Relaxed crystal structures

TcBO4 (I41/amd), relaxed in r2SCAN:
{"group": "I4_1/amd", "origin": 2, "cell": {"a": 6.246, "c": 5.362}, "sites": [["Tc", "4a", 0, 0.75, 0.125], ["B", "4b", 0, 0.25, 0.375], ["O", "16h", 0, 0.0778, 0.1912]]}

GeSiO4 (P-421m), relaxed in r2SCAN:
{"group": "P-42_1m", "cell": {"a": 4.294, "c": 5.549}, "sites": [["Si", "2c", 0, 0.5, 0.1208], ["Ge", "2c", 0, 0.5, 0.6289], ["O", "4e", 0.302, 0.802, 0.1137], ["O", "4e", 0.3104, 0.8104, 0.6364]]}

BeWO4 (I41/amd), relaxed in r2SCAN:
{"group": "I4_1/amd", "origin": 2, "cell": {"a": 6.131, "c": 5.734}, "sites": [["W", "4a", 0, 0.75, 0.125], ["Be", "4b", 0, 0.25, 0.375], ["O", "16h", 0, 0.0642, 0.1836]]}
